Relaxed surfaces of Gd5Y3O12 (I212121)

Miller indices refer to the conventional cell with roughly a = 10.7 Å, b = 10.7 Å, c = 10.7 Å. A slab's termination, or an adsorbate's site, needn't be the most stable one. Unless it was free, the lattice is the bulk crystal's, which may come from another functional.

A (111) slab (40 Gd, 96 O and 24 Y atoms, net moment 56 μB), relaxed in r2SCAN with the first 74 atoms held:
160
Lattice="15.1688 0 0 7.5809 13.145 0 0 0 26.8105" pbc="T T F"
O 15.255 4.075 11.009
O 7.823 4.602 11.008
O 18.647 11.058 11.004
O 1.765 1.391 11.169
O 9.311 7.429 11.181
O 15.485 10.935 11.179
O 3.559 4.404 11.288
O 5.797 7.462 11.302
O 17.201 7.868 11.304
Y 7.837 2.344 11.639
Gd 5.691 5.197 11.637
Gd 13.275 5.21 11.647
Gd 16.829 5.624 11.648
Gd 19.207 8.914 11.643
Gd 20.612 12.201 11.642
Y 3.806 2.199 11.832
Y 7.594 8.785 11.838
Y 15.16 8.763 11.844
Y 11.373 2.201 11.855
Gd 14.928 2.06 12.042
Gd 9.722 5.349 12.037
Y 11.129 8.629 12.046
Gd 13.52 11.918 12.043
Gd 9.481 12.337 12.038
Gd 17.066 12.35 12.048
O 13.113 9.664 12.375
O 9.413 10.077 12.378
O 11.614 13.132 12.378
O 5.853 3.001 12.504
O 14.857 6.597 12.542
O 5.871 10.134 12.515
O 7.51 0.354 12.662
O 11.694 6.517 12.655
O 22.518 12.922 12.674
O 11.46 0.168 12.926
O 9.554 3.141 12.892
O 13.095 3.289 12.901
O 17.24 5.513 13.893
O 5.585 5.638 13.885
O 18.881 8.614 13.887
O 3.482 2.298 14.101
O 7.67 8.459 14.107
O 15.407 8.987 14.105
O 15.488 2.174 14.276
O 9.35 5.776 14.266
O 16.895 11.813 14.279
O 11.144 8.789 14.385
O 13.382 11.846 14.399
O 9.617 12.252 14.402
Gd 4.042 0.154 14.74
Gd 5.447 3.441 14.739
Y 15.421 6.729 14.736
Gd 5.691 9.594 14.744
Gd 13.275 9.581 14.735
Gd 9.245 10.009 14.745
Y 7.597 0.025 14.936
Y 15.164 0.002 14.942
Y 11.391 6.583 14.929
Y 18.957 6.585 14.953
Gd 13.523 3.157 15.141
Gd 9.485 3.576 15.136
Gd 17.069 3.589 15.145
Gd 7.344 6.444 15.139
Gd 17.306 9.734 15.134
Y 18.714 13.014 15.143
O 13.116 0.903 15.473
O 9.416 1.316 15.475
O 11.617 4.371 15.475
O 5.875 1.374 15.612
O 13.438 7.385 15.601
O 7.272 10.982 15.639
O 7.353 4.162 15.771
O 15.095 4.739 15.759
O 19.278 10.902 15.753
O 9.536 9.938 7.806
O 13.177 9.911 7.795
O 11.381 13.053 7.788
O 0.147 0.143 8.074
O 11.155 6.612 8.088
O 15.253 12.95 8.077
O 11.193 0.035 8.224
O 13.361 3.107 8.213
O 9.599 3.448 8.209
O 16.912 3.113 8.263
O 7.839 6.516 8.283
O 16.99 10.115 8.258
Gd 5.675 0.715 8.649
Gd 13.292 0.853 8.567
Gd 9.274 1.222 8.581
Gd 11.589 4.511 8.571
Y 11.365 10.966 8.568
Gd 12.936 7.889 8.662
Y 7.939 11.146 8.684
Gd 2.129 0.96 8.831
Y 15.156 4.265 8.835
Y 7.699 4.416 8.836
Gd 9.486 7.957 8.849
Gd 14.928 10.835 8.84
Y 18.872 11.045 8.834
Gd 6.007 7.506 9.049
Gd 17.052 8.034 9.047
Y 3.479 4.187 9.078
O 5.47 5.238 9.209
O 16.988 5.756 9.225
O 19.256 8.728 9.229
O 13.515 5.726 9.431
O 20.972 11.718 9.43
O 7.266 2.27 9.462
O 4.152 2.162 9.61
O 14.95 8.487 9.623
O 7.447 9.12 9.617
O 9.581 11.914 9.833
O 13.092 12.041 9.829
O 11.444 8.934 9.858
O 9.658 1.135 10.792
O 13.167 1.254 10.779
O 11.299 4.222 10.781
O 3.871 4.559 16.01
O 17.145 7.522 15.999
O 5.506 7.668 16.007
O 9.661 9.908 16.958
O 13.165 10.019 16.952
O 11.301 12.998 16.958
O 11.029 6.645 17.149
O 0.229 0.281 17.154
O 15.305 12.833 17.156
O 16.98 10.196 17.345
O 16.834 3.066 17.353
O 7.908 6.498 17.363
O 11.094 0.045 17.54
O 13.393 3.025 17.55
O 9.671 3.531 17.555
Gd 13.296 0.739 17.727
Gd 9.174 1.274 17.733
Gd 11.686 4.595 17.731
Gd 5.683 0.846 17.945
Y 7.448 4.348 17.946
Y 15.207 4.538 17.936
Gd 13.047 7.829 17.94
Y 19.074 10.881 17.929
Y 7.832 11.1 17.92
Gd 2.226 0.901 18.14
Gd 9.495 8.084 18.132
Gd 14.822 10.792 18.132
Y 3.578 4.265 18.184
Gd 5.898 7.562 18.213
Gd 17.065 7.922 18.209
Y 11.371 10.972 18.23
O 7.343 2.256 18.532
O 5.533 5.318 18.545
O 13.454 5.686 18.526
O 20.966 11.8 18.495
O 17.029 5.664 18.559
O 19.16 8.75 18.562
O 4.014 2.198 18.686
O 15.037 8.608 18.708
O 7.496 9.013 18.664
O 11.371 8.875 18.997
O 9.546 12.012 18.984
O 13.191 12.016 18.997

A (001) slab (20 Gd, 48 O and 12 Y atoms, net moment 28 μB), relaxed in r2SCAN:
80
Lattice="10.7235 0 0 0 10.7285 0 0 0 26.1163" pbc="T T F"
Gd 8.011 0.293 7.897
Gd 8.017 5.664 7.914
Gd 0.223 2.644 8.228
Gd 5.135 8.007 8.266
O 8.875 3.875 8.565
O 7.202 9.211 8.556
O 1.644 1.297 8.851
O 3.736 6.646 8.912
O 9.354 6.725 8.94
O 6.686 1.323 8.973
O 9.513 1.138 9.122
O 4.413 3.465 9.247
O 6.548 6.495 9.195
O 0.993 8.789 9.249
O 1.136 3.949 9.511
O 4.252 9.324 9.556
Y 2.818 2.585 10.307
Y 4.884 5.202 10.295
Gd 0.485 10.559 10.261
Y 7.923 2.71 10.373
Gd 10.461 5.396 10.433
Y 2.577 7.94 10.352
Y 8.132 8.065 10.387
Y 5.628 0.029 10.47
O 6.65 4.2 11.36
O 9.421 9.553 11.354
O 4.1 1.086 11.545
O 9.496 3.708 11.63
O 1.28 6.449 11.56
O 6.573 9.095 11.634
O 6.967 1.335 11.823
O 1.213 1.55 11.792
O 9.112 6.701 11.831
O 4.18 6.886 11.802
O 3.714 4.003 11.944
O 1.658 9.363 11.961
Gd 5.357 2.713 12.802
Gd 0.006 8.075 12.798
Gd 7.993 5.052 13.023
Gd 8.099 10.433 13.015
Gd 2.631 0.312 13.093
Gd 2.737 5.66 13.102
Gd 10.719 2.651 13.314
Gd 5.367 8.018 13.318
O 9.075 1.361 14.172
O 7.02 6.73 14.155
O 6.575 3.815 14.324
O 1.605 4.029 14.294
O 9.542 9.207 14.314
O 3.751 9.392 14.285
O 4.134 1.656 14.486
O 1.211 6.997 14.483
O 9.462 4.279 14.571
O 6.641 9.644 14.556
O 1.288 1.164 14.756
O 4.059 6.54 14.762
Y 0.266 5.336 15.646
Y 2.561 2.654 15.744
Y 2.77 8.027 15.73
Gd 5.099 10.697 15.683
Y 10.246 0.162 15.821
Y 8.18 2.779 15.809
Y 7.939 8.153 15.764
Gd 5.847 5.534 15.855
O 6.497 1.415 16.606
O 9.614 6.769 16.561
O 9.774 1.899 16.869
O 6.355 7.304 16.867
O 1.187 9.598 16.922
O 4.151 4.226 16.994
O 1.324 4.041 17.143
O 3.993 9.367 17.176
O 9.098 9.447 17.205
O 7.006 4.067 17.265
O 3.514 1.49 17.551
O 1.841 6.882 17.56
Gd 5.585 2.721 17.888
Gd 10.496 8.086 17.851
Gd 2.649 5.072 18.219
Gd 2.655 10.428 18.203

A (011) slab (20 Gd, 48 O and 12 Y atoms, net moment 28 μB), relaxed in r2SCAN with the first 33 atoms held:
80
Lattice="9.2919 0 0 -3.1042 8.7581 0 0 0 29.2377" pbc="T T F"
Gd 4.835 3.572 11.724
Y -1.359 7.957 11.724
O -1.028 5.722 11.821
O 0.878 1.373 11.854
O 7.07 3.031 11.907
Gd 1.331 5.624 11.976
O 3.962 2.169 13.306
O 6.896 0.232 13.382
Gd 4.431 6.717 13.376
O 0.702 4.076 13.556
Y -1.559 4.4 13.625
Y 1.522 8.756 13.628
O 5.465 4.707 13.705
O -0.752 8.525 13.836
Gd 1.733 2.058 13.86
O 2.196 6.583 13.959
Gd 4.829 3.153 15.279
O -0.864 5.746 15.349
O 7.193 3.08 15.421
O 5.302 7.381 15.38
Gd 7.533 0.82 15.519
Y 1.331 5.193 15.519
O 0.485 1.254 15.617
O 5.17 0.909 15.657
O 2.585 3.309 15.689
Gd -1.761 7.809 15.759
O 2.352 6.473 17.079
O 5.167 4.343 17.202
Gd 7.534 4.525 17.178
O 2.595 0.169 17.332
Y 1.549 2.204 17.412
Y 4.625 6.564 17.409
O 0.488 4.227 17.481
O 2.132 3.023 7.823
Gd -1.365 7.429 7.842
O 5.533 1.542 7.874
O 0.865 7.414 7.919
Y 7.515 0.772 8.135
Gd 1.335 5.162 8.054
O 5.717 7.783 8.079
Gd 4.319 3.398 8.238
O -1.041 5.366 8.162
O 3.459 5.52 8.273
Gd 4.453 0.128 9.485
O 8.539 2.086 9.455
O -1.047 8.692 9.602
Y 4.669 6.533 9.745
Y 1.517 2.175 9.778
O 5.679 4.516 9.756
O 3.607 8.596 9.893
O 3.76 2.303 10.103
Gd -1.397 4.245 10.073
O 0.97 4.374 10.103
Gd 7.955 0.943 11.523
O 3.587 5.493 11.557
O 5.721 7.534 11.642
O 0.993 7.888 11.565
Gd 1.739 8.605 17.614
O 7.193 0.019 17.671
O 6.904 6.674 17.746
Gd 1.713 5.303 19.081
O 0.48 1.139 19.184
O 2.606 3.155 19.183
O 7.144 3.43 19.154
Y 4.816 3.549 19.321
O 5.174 1.301 19.428
O 3.995 5.737 19.427
Gd -1.382 7.97 19.409
O 0.855 7.421 19.49
Gd 7.528 1.158 19.719
O 0.604 4.588 20.849
O 6.95 6.527 20.831
Gd 1.252 2.357 20.918
Y 1.5 8.753 21.013
Y 7.698 4.31 21.061
O 2.552 0.569 21.228
O 3.654 8.257 21.159
Gd 4.885 6.343 21.297
O 5.413 4.191 21.368
O 8.4 2.28 21.454

A (101) slab (20 Gd, 48 O and 12 Y atoms, net moment 28 μB), relaxed in r2SCAN with the first 33 atoms held:
80
Lattice="9.2919 0 0 3.0984 8.7601 0 0 0 29.227" pbc="T T F"
Gd 1.734 0.813 11.733
Gd 7.936 5.185 11.733
O 5.695 5.622 11.831
O 10.291 5.268 11.866
O 3.585 7.65 11.914
Gd 4.836 3.419 11.977
O 9.995 2.084 13.329
Gd 4.831 0.131 13.39
O 10.293 8.731 13.398
Y 7.734 2.186 13.644
O 3.58 4.539 13.555
Y 4.649 6.569 13.633
O 5.685 8.614 13.73
O 5.467 2.27 13.95
Gd 10.625 4.227 13.881
O 8.265 4.409 13.888
Y 1.333 0.942 15.277
O 5.717 5.477 15.351
O 3.588 7.52 15.42
O 8.267 7.82 15.382
Gd 4.433 3.56 15.527
Gd 10.634 7.931 15.527
O 10.273 5.677 15.633
O 8.43 1.366 15.671
O 2.197 2.988 15.702
Y 7.934 5.61 15.776
O 5.304 2.155 17.103
O 2.354 0.23 17.165
Gd 4.837 6.705 17.172
O 8.542 4.064 17.323
Y 10.816 4.36 17.42
Y 7.725 8.749 17.409
O 3.793 4.69 17.499
O 2.122 3.523 7.838
O 8.946 0.837 7.894
O 6.696 3.279 7.911
Y 7.418 5.36 7.907
Gd 4.405 3.573 8.051
O 8.477 7.292 8.084
Gd 10.608 7.959 8.073
O 5.384 5.743 8.177
Y 1.761 1.371 8.295
O 4.015 1.449 8.268
Gd 7.923 2.314 9.475
O 11.492 6.57 9.463
O 8.541 4.627 9.593
Y 7.679 8.736 9.739
Y 10.827 4.398 9.786
O 5.437 8.466 9.753
O 6.887 0.277 9.856
O 0.907 2.251 10.126
O 3.79 4.179 10.102
Gd 4.445 6.463 10.075
Gd 10.613 7.513 11.521
O 3.961 1.34 11.56
O 7.084 2.962 11.566
O 8.285 7.436 11.636
Gd 7.513 2.037 17.618
O 7.076 6.569 17.736
O 9.988 8.52 17.673
Gd 4.402 3.169 19.094
O 2.08 3.068 19.191
O 10.168 5.719 19.195
O 3.912 7.411 19.154
Gd 1.704 0.83 19.323
O 4.066 0.864 19.435
O 8.732 1.241 19.444
Gd 7.944 5.19 19.406
O 6.677 3.271 19.495
Gd 10.936 7.825 19.729
O 6.902 6.571 20.825
O 4.093 4.437 20.873
Gd 1.77 4.585 20.931
Y 7.698 2.219 21.029
Y 4.564 6.602 21.066
O 6.536 0.339 21.184
O 8.945 3.947 21.236
Gd 7.425 8.574 21.306
O 2.124 0.029 21.391
O 2.417 6.629 21.462
